Relaxed structures from a DFT study of H2 adsorbed on Ru(0001) precovered with 2.5 chd per nm²

They can include metastable forms and reference structures, such as a clean host or a free molecule. Learned potentials proposed many of the starting structures, and made any amorphous part.

A slab (C24H34Ru100), relaxed in rev-vdW-DF2 with the first 50 atoms held:
158
Lattice="13.5531 0 0 -6.7765 11.7373 0 0 0 25" pbc="T T F"
Ru 0 1.565 6
Ru 2.711 1.565 6
Ru 5.421 1.565 6
Ru 8.132 1.565 6
Ru 10.842 1.565 6
Ru -1.355 3.912 6
Ru 1.355 3.912 6
Ru 4.066 3.912 6
Ru 6.777 3.912 6
Ru 9.487 3.912 6
Ru -2.711 6.26 6
Ru 0 6.26 6
Ru 2.711 6.26 6
Ru 5.421 6.26 6
Ru 8.132 6.26 6
Ru -4.066 8.607 6
Ru -1.355 8.607 6
Ru 1.355 8.607 6
Ru 4.066 8.607 6
Ru 6.776 8.607 6
Ru -5.421 10.955 6
Ru -2.711 10.955 6
Ru 0 10.955 6
Ru 2.711 10.955 6
Ru 5.421 10.955 6
Ru 1.355 0.782 8.138
Ru 4.066 0.782 8.138
Ru 6.777 0.782 8.138
Ru 9.487 0.782 8.138
Ru 12.198 0.782 8.138
Ru 0 3.13 8.138
Ru 2.711 3.13 8.138
Ru 5.421 3.13 8.138
Ru 8.132 3.13 8.138
Ru 10.843 3.13 8.138
Ru -1.355 5.477 8.138
Ru 1.355 5.477 8.138
Ru 4.066 5.477 8.138
Ru 6.777 5.477 8.138
Ru 9.487 5.477 8.138
Ru -2.711 7.825 8.138
Ru 0 7.825 8.138
Ru 2.711 7.825 8.138
Ru 5.421 7.825 8.138
Ru 8.132 7.825 8.138
Ru -4.066 10.172 8.138
Ru -1.355 10.172 8.138
Ru 1.355 10.172 8.138
Ru 4.066 10.172 8.138
Ru 6.777 10.172 8.138
Ru -0.013 1.552 10.286
Ru 2.714 1.572 10.3
Ru 5.419 1.572 10.262
Ru 8.119 1.561 10.273
Ru 10.858 1.573 10.302
Ru -1.356 3.908 10.253
Ru 1.349 3.91 10.259
Ru 4.068 3.921 10.276
Ru 6.768 3.927 10.261
Ru 9.5 3.921 10.253
Ru -2.735 6.253 10.279
Ru 0.003 6.255 10.274
Ru 2.709 6.254 10.264
Ru 5.426 6.263 10.273
Ru 8.136 6.259 10.279
Ru -4.067 8.618 10.255
Ru -1.36 8.611 10.274
Ru 1.365 8.598 10.256
Ru 4.063 8.617 10.267
Ru 6.778 8.616 10.297
Ru 5.425 10.949 10.268
Ru -5.421 10.956 10.252
Ru -2.711 10.958 10.28
Ru -0.013 10.965 10.26
Ru 2.71 10.955 10.278
Ru 1.377 0.786 12.332
Ru 4.082 0.806 12.334
Ru 9.469 0.827 12.304
Ru 2.713 3.136 12.334
Ru 5.432 3.122 12.318
Ru 8.128 3.13 12.307
Ru -0.021 3.154 12.322
Ru 10.863 3.152 12.332
Ru -1.334 5.48 12.309
Ru -2.687 7.829 12.306
Ru -0.044 7.811 12.299
Ru 5.415 7.825 12.306
Ru -4.07 10.158 12.311
Ru 1.34 10.195 12.338
Ru 4.045 10.18 12.345
Ru 6.827 0.793 12.378
Ru 1.3 5.505 12.364
Ru 4.075 5.457 12.403
Ru 6.783 5.485 12.402
Ru 2.683 7.798 12.371
Ru 8.161 7.853 12.355
Ru -1.391 10.185 12.401
Ru 12.153 0.798 12.46
Ru 9.536 5.48 12.539
Ru 6.806 10.14 12.479
H 1.589 1.01 14.22
H 8.202 2.955 14.28
C 8.397 6.542 14.329
C 5.045 11.207 14.341
C 7.478 0.315 14.424
H 2.595 3.399 14.358
C 1.309 6.156 14.445
C 2.419 7.157 14.441
H 8.334 7.66 14.437
C 0.965 10.583 14.427
H 4.425 0.625 14.454
C 7.178 5.764 14.542
C 3.74 6.567 14.493
C -0.223 9.76 14.474
C 6.115 10.223 14.525
H 4.004 10.837 14.489
C 12.079 0.865 14.627
C 9.771 4.529 14.556
C 3.944 5.151 14.574
C 9.693 5.966 14.605
C -1.539 10.318 14.584
C -6.079 10.668 14.568
H 8.413 0.86 14.667
H 0.339 6.626 14.686
H 4.579 7.232 14.739
H -0.1 8.691 14.695
H 10.755 4.098 14.791
H 11.209 1.458 14.935
H 4.942 4.842 14.875
H 6.349 6.397 14.883
H -3.011 6.595 14.888
H 5.845 9.24 14.922
H -2.316 9.602 14.88
H -5.35 9.938 14.936
C 1.003 0.365 14.968
C 8.58 3.715 15.032
H 2.291 8.094 15.005
H 1.835 10.205 14.985
C 2.843 4.242 15.082
C -1.723 11.72 15.14
C 6.373 0.71 15.414
C -0.221 1.162 15.422
H 6.207 1.799 15.411
H 0.004 2.241 15.383
H 0.693 4.308 15.409
C 1.555 4.993 15.406
C 7.402 4.576 15.466
H 6.501 3.95 15.551
H 1.761 0.342 15.775
H 8.899 3.049 15.858
H 3.21 3.685 15.966
H -2.326 11.669 16.068
H 6.717 0.434 16.434
H 1.648 5.407 16.433
H -0.422 0.918 16.487
H 7.615 4.968 16.483
H 11.23 3.381 17.885
H 11.05 2.725 18.204
